Relaxed structures: Pna21 ZnCl2(010) on Pm-3m BaSnO3(110)

2 cells of ZnCl2(010) on 3 of BaSnO3(110), with [001] along [1-10]; the film is strained by −2.9% and −3.7% in the plane and +4.6% along its normal. The learned potential PET-MAD placed the film on the substrate, for up to three pairs of terminations. DFT then relaxed up to 6 Å on each side of the interface, with the rest of the substrate held and the rest of the film rigid, and the same atoms of each slab alone.

The interface (21 Ba, 40 Cl, 63 O, 21 Sn and 20 Zn atoms), relaxed in r2SCAN+rVV10:
165
Lattice="0 5.8312 0 -12.3698 0 0 0 0 53.76" pbc="T T F"
O -10.307 4.471 6.67
O -6.184 4.471 6.67
O -2.061 4.471 6.67
Ba -8.245 5.684 7.679
Ba -4.122 5.684 7.679
Ba 0.001 5.684 7.679
O -8.245 2.621 7.822
O -4.122 2.621 7.822
O 0.001 2.621 7.822
Sn -10.307 2.974 7.919
Sn -6.183 2.974 7.919
Sn -2.06 2.974 7.919
O -10.308 1.304 9.118
O -6.185 1.304 9.118
O -2.061 1.304 9.118
O -10.312 4.23 9.49
O -6.188 4.23 9.49
O -2.065 4.23 9.49
O -8.247 0.017 10.749
O -4.124 0.017 10.749
O -0.001 0.017 10.749
Ba -8.249 2.889 10.8
Ba -4.126 2.889 10.8
Ba -0.003 2.889 10.8
Sn -10.309 5.826 10.754
Sn -6.185 5.826 10.754
Sn -2.062 5.826 10.754
O -10.308 1.458 12.222
O -6.185 1.458 12.222
O -2.062 1.458 12.222
O -10.308 4.373 12.222
O -6.185 4.373 12.222
O -2.062 4.373 12.222
Ba -8.246 0 13.68
Ba -4.123 0 13.68
Ba 0 0 13.68
Sn -10.308 2.916 13.68
O -8.246 2.916 13.68
Sn -6.185 2.916 13.68
O -4.123 2.916 13.68
Sn -2.062 2.916 13.68
O 0 2.916 13.68
O -10.308 1.458 15.138
O -6.185 1.458 15.138
O -2.062 1.458 15.138
O -10.308 4.373 15.138
O -6.185 4.373 15.138
O -2.062 4.373 15.138
Sn -10.308 0 16.596
O -8.246 0 16.596
Sn -6.185 0 16.596
O -4.123 0 16.596
Sn -2.062 0 16.596
O 0 0 16.596
Ba -8.246 2.916 16.596
Ba -4.123 2.916 16.596
Ba 0 2.916 16.596
O -10.308 1.458 18.054
O -6.185 1.458 18.054
O -2.062 1.458 18.054
O -10.308 4.373 18.054
O -6.185 4.373 18.054
O -2.062 4.373 18.054
Ba -8.246 0 19.511
Ba -4.123 0 19.511
Ba 0 0 19.511
Sn -10.308 2.916 19.511
O -8.246 2.916 19.511
Sn -6.185 2.916 19.511
O -4.123 2.916 19.511
Sn -2.062 2.916 19.511
O 0 2.916 19.511
O -10.308 1.458 20.969
O -6.185 1.458 20.969
O -2.062 1.458 20.969
O -10.308 4.373 20.969
O -6.185 4.373 20.969
O -2.062 4.373 20.969
Sn -10.311 0.013 22.425
O -8.238 0.044 22.44
O -0.013 0.035 22.439
Ba -8.251 2.906 22.38
Ba -4.118 2.897 22.422
Ba -0.008 2.906 22.397
Sn -6.175 5.819 22.434
O -4.121 5.807 22.409
Sn -2.071 5.823 22.444
O -10.312 4.248 23.645
O -6.21 4.277 23.771
O -2.047 4.319 23.836
O -10.323 1.343 24.038
O -6.087 1.306 24.036
O -2.14 1.34 24.027
O -12.356 2.715 25.247
O -8.266 2.697 25.228
Sn -10.309 3.034 25.238
Sn -6.2 2.909 25.259
O -4.125 2.888 25.314
Sn -2.057 2.915 25.301
Ba -12.349 5.78 25.439
Ba -8.264 5.767 25.407
Ba -4.116 5.703 25.599
O -10.282 4.585 26.411
O -6.327 4.386 26.578
O -1.871 4.33 26.702
Cl -6.292 1.398 27.546
Cl -2.063 1.383 27.544
Zn -1.202 3.509 28.249
Zn -6.512 3.624 28.28
Cl -11.345 2.646 28.483
Cl -4.399 4.22 28.966
Cl -7.89 3.791 30.023
Zn -10.017 2.946 30.29
Cl -1.348 3.998 30.452
Cl -9.69 0.711 30.698
Cl -3.593 1.045 30.741
Zn -3.476 3.298 30.8
Cl -10.662 3.695 32.353
Zn -10.749 0.135 32.603
Zn -4.637 0.316 32.6
Cl -0.52 0.9 32.638
Cl -6.788 0.971 32.618
Cl -4.524 3.878 32.693
Cl -9.84 0.939 34.531
Cl -3.655 0.939 34.531
Zn -7.696 0.233 34.563
Zn -1.511 0.233 34.563
Cl -7.597 3.796 34.583
Cl -1.412 3.796 34.583
Cl -6.755 0.883 36.514
Cl -0.57 0.883 36.514
Zn -6.649 3.15 36.534
Zn -0.464 3.15 36.534
Cl -10.685 3.857 36.566
Cl -4.5 3.857 36.566
Cl -9.847 0.885 38.52
Cl -3.662 0.885 38.52
Zn -9.741 3.153 38.498
Zn -3.556 3.153 38.498
Cl -7.59 3.854 38.47
Cl -1.405 3.854 38.47
Cl -10.683 3.803 40.45
Cl -4.498 3.803 40.45
Zn -10.788 0.24 40.475
Zn -4.603 0.24 40.475
Cl -6.749 0.938 40.508
Cl -0.564 0.938 40.508
Cl -9.849 0.936 42.412
Cl -3.664 0.936 42.412
Zn -7.683 0.262 42.46
Zn -1.498 0.262 42.46
Cl -7.482 3.827 42.542
Cl -1.297 3.827 42.542
Cl -6.807 0.92 44.446
Cl -0.622 0.92 44.446
Zn -6.468 3.19 44.483
Zn -0.283 3.19 44.483
Cl -10.522 3.886 44.526
Cl -4.337 3.886 44.526
Zn -9.449 2.69 46.127
Zn -3.264 2.69 46.127
Cl -7.527 3.793 46.415
Cl -1.342 3.793 46.415
Cl -10.298 0.992 47.041
Cl -4.113 0.992 47.041

The strained slab of Pna21 ZnCl2(010) alone (40 Cl and 20 Zn atoms), relaxed in r2SCAN+rVV10:
60
Lattice="0 5.8312 0 -12.3698 0 0 0 0 33.6" pbc="T T F"
Cl -7.218 0.983 7.281
Cl -1.082 1.016 7.263
Cl -10.64 3.769 7.919
Cl -4.456 3.786 7.926
Zn -6.374 2.676 8.204
Zn -0.205 2.688 8.191
Cl -7.454 3.867 9.809
Cl -1.265 3.877 9.81
Cl -9.917 0.9 9.89
Cl -3.731 0.908 9.892
Zn -9.584 3.168 9.851
Zn -3.395 3.177 9.85
Cl -10.59 3.807 11.794
Cl -4.406 3.811 11.793
Zn -10.792 0.242 11.875
Zn -4.607 0.246 11.873
Cl -6.774 0.918 11.924
Cl -0.588 0.92 11.925
Cl -9.86 0.921 13.828
Cl -3.675 0.921 13.828
Zn -7.715 0.216 13.859
Zn -1.531 0.216 13.859
Cl -7.616 3.778 13.879
Cl -1.431 3.778 13.879
Cl -6.774 0.866 15.81
Cl -0.589 0.866 15.81
Zn -6.669 3.133 15.83
Zn -0.484 3.133 15.83
Cl -10.704 3.839 15.862
Cl -4.519 3.839 15.862
Cl -9.866 0.868 17.817
Cl -3.682 0.868 17.817
Zn -9.761 3.136 17.794
Zn -3.576 3.136 17.794
Cl -7.609 3.836 17.766
Cl -1.424 3.836 17.766
Cl -10.703 3.785 19.746
Cl -4.518 3.785 19.746
Zn -10.807 0.223 19.771
Zn -4.622 0.223 19.771
Cl -6.769 0.921 19.804
Cl -0.584 0.921 19.804
Cl -9.869 0.919 21.709
Cl -3.684 0.919 21.709
Zn -7.702 0.245 21.756
Zn -1.517 0.245 21.756
Cl -7.501 3.81 21.838
Cl -1.316 3.81 21.838
Cl -6.827 0.902 23.742
Cl -0.642 0.902 23.742
Zn -6.487 3.172 23.779
Zn -0.302 3.172 23.779
Cl -10.542 3.868 23.822
Cl -4.357 3.868 23.822
Zn -9.469 2.673 25.424
Zn -3.284 2.673 25.424
Cl -7.547 3.776 25.711
Cl -1.362 3.776 25.711
Cl -10.317 0.975 26.337
Cl -4.132 0.975 26.337

The interface (21 Ba, 40 Cl, 63 O, 21 Sn and 20 Zn atoms), relaxed in r2SCAN+rVV10:
165
Lattice="0 5.8312 0 -12.3698 0 0 0 0 53.76" pbc="T T F"
O -10.307 4.471 6.979
O -6.184 4.471 6.979
O -2.061 4.471 6.979
Ba -8.245 5.684 7.987
Ba -4.122 5.684 7.987
Ba 0.001 5.684 7.987
O -8.245 2.621 8.131
O -4.122 2.621 8.131
O 0.001 2.621 8.131
Sn -10.307 2.974 8.228
Sn -6.183 2.974 8.228
Sn -2.06 2.974 8.228
O -10.308 1.304 9.426
O -6.185 1.304 9.426
O -2.061 1.304 9.426
O -10.312 4.23 9.799
O -6.188 4.23 9.799
O -2.065 4.23 9.799
O -8.247 0.017 11.058
O -4.124 0.017 11.058
O -0.001 0.017 11.058
Ba -8.249 2.889 11.109
Ba -4.126 2.889 11.109
Ba -0.003 2.889 11.109
Sn -10.309 5.826 11.062
Sn -6.185 5.826 11.062
Sn -2.062 5.826 11.062
O -10.308 1.458 12.531
O -6.185 1.458 12.531
O -2.062 1.458 12.531
O -10.308 4.373 12.531
O -6.185 4.373 12.531
O -2.062 4.373 12.531
Ba -8.246 0 13.989
Ba -4.123 0 13.989
Ba 0 0 13.989
Sn -10.308 2.916 13.989
O -8.246 2.916 13.989
Sn -6.185 2.916 13.989
O -4.123 2.916 13.989
Sn -2.062 2.916 13.989
O 0 2.916 13.989
O -10.308 1.458 15.446
O -6.185 1.458 15.446
O -2.062 1.458 15.446
O -10.308 4.373 15.446
O -6.185 4.373 15.446
O -2.062 4.373 15.446
Sn -10.308 0 16.904
O -8.246 0 16.904
Sn -6.185 0 16.904
O -4.123 0 16.904
Sn -2.062 0 16.904
O 0 0 16.904
Ba -8.246 2.916 16.904
Ba -4.123 2.916 16.904
Ba 0 2.916 16.904
O -10.308 1.458 18.362
O -6.185 1.458 18.362
O -2.062 1.458 18.362
O -10.308 4.373 18.362
O -6.185 4.373 18.362
O -2.062 4.373 18.362
Ba -8.246 0 19.82
Ba -4.123 0 19.82
Ba 0 0 19.82
Sn -10.308 2.916 19.82
O -8.246 2.916 19.82
Sn -6.185 2.916 19.82
O -4.123 2.916 19.82
Sn -2.062 2.916 19.82
O 0 2.916 19.82
O -10.308 1.458 21.278
O -6.185 1.458 21.278
O -2.062 1.458 21.278
O -10.308 4.373 21.278
O -6.185 4.373 21.278
O -2.062 4.373 21.278
Sn -10.285 0.002 22.744
O -8.225 0.021 22.709
O -4.136 0.008 22.666
Ba -12.368 2.911 22.654
Ba -8.223 2.903 22.711
Ba -4.142 2.897 22.705
Sn -2.086 5.827 22.74
O -0.006 0.05 22.769
Sn -6.179 5.826 22.777
O -10.306 4.208 23.929
O -2.09 4.257 24.024
O -6.138 4.266 24.09
O -10.224 1.281 24.395
O -6.128 1.299 24.427
O -2.198 1.274 24.371
O -0.017 2.626 25.431
Sn -2.046 2.933 25.509
Sn -10.32 2.984 25.508
O -8.238 2.766 25.637
Sn -6.181 2.954 25.601
O -4.1 2.767 25.746
Ba -12.354 5.758 25.7
Ba -4.116 5.747 26.063
Ba -8.319 5.751 26.083
O -10.474 4.458 26.72
O -1.876 4.389 26.817
O -6.202 4.393 26.962
Cl -6.468 1.619 28.434
Cl -1.353 1.626 28.462
Zn -1.835 3.988 28.673
Zn -6.697 4.019 28.789
Cl -8.734 4.905 29.042
Cl -3.83 4.827 29.081
Cl -0.167 4.535 30.088
Zn -0.157 0.942 30.392
Cl -10.426 1.752 30.471
Zn -6.139 0.818 30.701
Cl -4.114 1.833 30.844
Cl -6.235 4.457 31.032
Zn -9.52 0.997 32.441
Cl -7.375 1.72 32.373
Cl -0.938 1.675 32.376
Cl -9.618 4.564 32.514
Zn -3.07 0.96 32.634
Cl -3.102 4.541 32.671
Cl -10.327 1.632 34.491
Cl -4.142 1.632 34.491
Zn -10.431 3.901 34.516
Zn -4.247 3.901 34.516
Cl -6.393 4.599 34.549
Cl -0.208 4.599 34.549
Cl -9.484 4.6 36.45
Cl -3.299 4.6 36.45
Cl -7.24 1.625 36.501
Cl -1.055 1.625 36.501
Zn -7.34 3.894 36.481
Zn -1.155 3.894 36.481
Cl -6.398 4.544 38.433
Cl -0.213 4.544 38.433
Zn -6.293 0.98 38.452
Zn -0.108 0.98 38.452
Cl -10.328 1.686 38.485
Cl -4.143 1.686 38.485
Zn -9.385 0.983 40.417
Zn -3.2 0.983 40.417
Cl -7.233 1.683 40.388
Cl -1.049 1.683 40.388
Cl -9.491 4.546 40.439
Cl -3.306 4.546 40.439
Cl -10.319 1.641 42.368
Cl -4.135 1.641 42.368
Zn -10.476 3.914 42.379
Zn -4.291 3.914 42.379
Cl -6.433 4.623 42.49
Cl -0.248 4.623 42.49
Cl -9.54 4.604 44.329
Cl -3.355 4.604 44.329
Cl -7.151 1.656 44.411
Cl -0.966 1.656 44.411
Zn -7.377 3.914 44.454
Zn -1.192 3.914 44.454
Zn -11.804 0.876 45.877
Zn -5.619 0.876 45.877
Cl -6.455 4.673 46.38
Cl -0.27 4.673 46.38
Cl -10.108 1.791 46.714
Cl -3.923 1.791 46.714

The strained slab of Pna21 ZnCl2(010) alone (40 Cl and 20 Zn atoms), relaxed in r2SCAN+rVV10:
60
Lattice="0 5.8312 0 -12.3698 0 0 0 0 32" pbc="T T F"
Cl -9.641 4.718 6.784
Cl -3.457 4.719 6.785
Cl -7.146 1.754 7.111
Cl -0.962 1.755 7.112
Zn -7.948 3.792 7.615
Zn -1.764 3.792 7.616
Zn -6.212 1.006 9.025
Zn -0.027 1.006 9.025
Cl -10.239 1.706 9.146
Cl -4.053 1.706 9.146
Cl -6.416 4.574 9.066
Cl -0.231 4.575 9.067
Cl -7.151 1.707 10.989
Cl -0.966 1.708 10.99
Zn -9.298 1.001 11.083
Zn -3.113 1.001 11.083
Cl -9.448 4.561 11.098
Cl -3.263 4.561 11.098
Cl -10.289 1.634 13.021
Cl -4.104 1.634 13.021
Zn -10.393 3.903 13.045
Zn -4.208 3.903 13.045
Cl -6.354 4.601 13.079
Cl -0.17 4.601 13.079
Cl -7.202 1.627 15.031
Cl -1.017 1.627 15.031
Zn -7.301 3.896 15.011
Zn -1.117 3.896 15.011
Cl -9.446 4.602 14.98
Cl -3.261 4.602 14.98
Zn -6.255 0.982 16.982
Zn -0.07 0.982 16.982
Cl -10.29 1.688 17.015
Cl -4.105 1.688 17.015
Cl -6.36 4.546 16.963
Cl -0.175 4.546 16.963
Zn -9.347 0.985 18.947
Zn -3.162 0.985 18.947
Cl -7.195 1.685 18.918
Cl -1.01 1.685 18.918
Cl -9.452 4.548 18.969
Cl -3.268 4.548 18.969
Cl -10.281 1.643 20.898
Cl -4.096 1.643 20.898
Zn -10.438 3.917 20.909
Zn -4.253 3.917 20.909
Cl -6.395 4.625 21.02
Cl -0.21 4.625 21.02
Cl -7.112 1.658 22.941
Cl -0.927 1.658 22.941
Cl -9.501 4.606 22.859
Cl -3.317 4.606 22.859
Zn -7.339 3.916 22.984
Zn -1.154 3.916 22.984
Zn -11.766 0.878 24.407
Zn -5.581 0.878 24.407
Cl -6.417 4.675 24.91
Cl -0.232 4.675 24.91
Cl -10.07 1.793 25.244
Cl -3.885 1.793 25.244
